Relaxed structures: ZrSeS on Bi2Te2S

In the stack, the two sheets are strained by up to about 3% to share a cell.

The stack (Bi6S7Se4Te6Zr4), relaxed in r2SCAN+rVV10:
27
Lattice="7.4101 0 0 -3.7051 6.4174 0 0 0 27.5241" pbc="T T F"
Te 0 0 7.015
Te 3.705 2.139 7.015
Te 0 4.278 7.016
Bi -1.234 2.139 8.783
Bi 2.471 4.279 8.783
Bi -1.235 6.417 8.783
S 1.233 2.142 10.526
S -2.466 4.278 10.525
S 1.234 6.414 10.526
Bi -0.001 0.001 12.268
Bi 3.706 2.14 12.267
Bi 0.001 4.277 12.267
Te 2.473 0.01 14.033
Te 6.169 2.137 14.041
Te 2.474 4.271 14.038
S 0.312 2.309 17.499
S 4.011 2.308 17.493
S -1.546 5.513 17.511
S 2.159 5.524 17.504
Zr 0.31 0.171 18.905
Zr 4.016 0.172 18.907
Zr -1.543 3.377 18.906
Zr 2.164 3.378 18.906
Se 2.163 1.241 20.537
Se 5.867 1.241 20.538
Se 0.311 4.448 20.535
Se 4.014 4.447 20.536
